Relaxed structures: P213 PtAl(100) on I-42d AgInS2(110)

6 cells of PtAl(100) on 3 of AgInS2(110), with [011] along [1-11]; the film is strained by +2.3% and −3.8% in the plane and +1.0% along its normal. The learned potential PET-MAD placed the film on the substrate, for up to three pairs of terminations. DFT then relaxed up to 6 Å on each side of the interface, with the rest of the substrate held and the rest of the film rigid, and the same atoms of each slab alone.

The strained slab of P213 PtAl(100) alone (60 Al and 60 Pt atoms), relaxed in r2SCAN+rVV10:
120
Lattice="6.9847 0 0 0.865 20.0404 0 0 0 24" pbc="T T F"
Al 3.193 0.548 6.72
Al 6.83 3.888 6.72
Al 3.482 7.229 6.72
Al 7.118 10.569 6.72
Al 3.77 13.909 6.72
Al 7.407 17.249 6.72
Pt 5.541 1.579 6.769
Pt 2.193 4.919 6.769
Pt 5.829 8.259 6.769
Pt 2.481 11.599 6.769
Pt 6.117 14.939 6.769
Pt 2.769 18.279 6.769
Al 3.853 3.225 7.52
Al 0.504 6.565 7.52
Al 4.141 9.905 7.52
Al 0.793 13.245 7.52
Al 4.429 16.586 7.52
Al 1.081 19.926 7.52
Pt 1.452 2.155 7.571
Pt 5.088 5.495 7.571
Pt 1.74 8.835 7.571
Pt 5.377 12.175 7.571
Pt 2.028 15.515 7.571
Pt 5.665 18.855 7.571
Al 4.891 0.904 9.101
Pt 6.083 3.235 9.131
Al 1.543 4.244 9.101
Pt 2.735 6.575 9.131
Al 5.179 7.584 9.101
Pt 6.372 9.915 9.131
Al 1.831 10.924 9.101
Pt 3.023 13.255 9.131
Al 5.468 14.264 9.101
Pt 6.66 16.595 9.131
Al 2.12 17.604 9.101
Pt 3.312 19.935 9.131
Al 0.77 1.548 10.034
Pt 3.227 2.586 10.011
Al 4.406 4.889 10.034
Pt 6.863 5.926 10.011
Al 1.058 8.229 10.034
Pt 3.515 9.266 10.011
Al 4.695 11.569 10.034
Pt 7.151 12.606 10.011
Al 1.347 14.909 10.034
Pt 3.803 15.946 10.011
Al 4.983 18.249 10.034
Pt 7.44 19.286 10.011
Al 3.127 0.496 11.544
Pt 5.571 1.527 11.548
Al 6.764 3.836 11.544
Pt 2.222 4.867 11.548
Al 3.416 7.176 11.544
Pt 5.859 8.207 11.548
Al 7.052 10.516 11.544
Pt 2.511 11.547 11.548
Al 3.704 13.856 11.544
Pt 6.147 14.887 11.548
Al 7.34 17.196 11.544
Pt 2.799 18.227 11.548
Pt 1.459 2.18 12.468
Al 3.903 3.2 12.485
Pt 5.096 5.52 12.468
Al 0.554 6.54 12.485
Pt 1.748 8.86 12.468
Al 4.191 9.88 12.485
Pt 5.384 12.2 12.468
Al 0.843 13.221 12.485
Pt 2.036 15.54 12.468
Al 4.479 16.561 12.485
Pt 5.673 18.88 12.468
Al 1.131 19.901 12.485
Al 4.909 0.91 13.981
Pt 6.088 3.221 13.976
Al 1.561 4.251 13.981
Pt 2.74 6.561 13.976
Al 5.198 7.591 13.981
Pt 6.377 9.902 13.976
Al 1.85 10.931 13.981
Pt 3.028 13.242 13.976
Al 5.486 14.271 13.981
Pt 6.665 16.582 13.976
Al 2.138 17.611 13.981
Pt 3.317 19.922 13.976
Al 0.756 1.532 14.947
Pt 3.219 2.55 14.859
Al 4.393 4.872 14.947
Pt 6.856 5.89 14.859
Al 1.045 8.213 14.947
Pt 3.508 9.23 14.859
Al 4.681 11.553 14.947
Pt 7.144 12.57 14.859
Al 1.333 14.893 14.947
Pt 3.796 15.91 14.859
Al 4.969 18.233 14.947
Pt 7.432 19.25 14.859
Pt 5.541 1.507 16.428
Pt 2.193 4.847 16.428
Pt 5.83 8.187 16.428
Pt 2.482 11.527 16.428
Pt 6.118 14.868 16.428
Pt 2.77 18.208 16.428
Al 3.097 0.463 16.518
Al 6.733 3.803 16.518
Al 3.385 7.143 16.518
Al 7.021 10.483 16.518
Al 3.673 13.823 16.518
Al 7.31 17.163 16.518
Pt 1.464 2.142 17.285
Al 3.907 3.216 17.32
Pt 5.101 5.482 17.285
Al 0.559 6.556 17.32
Pt 1.752 8.822 17.285
Al 4.196 9.896 17.32
Pt 5.389 12.162 17.285
Al 0.848 13.236 17.32
Pt 2.041 15.502 17.285
Al 4.484 16.576 17.32
Pt 5.677 18.842 17.285
Al 1.136 19.916 17.32
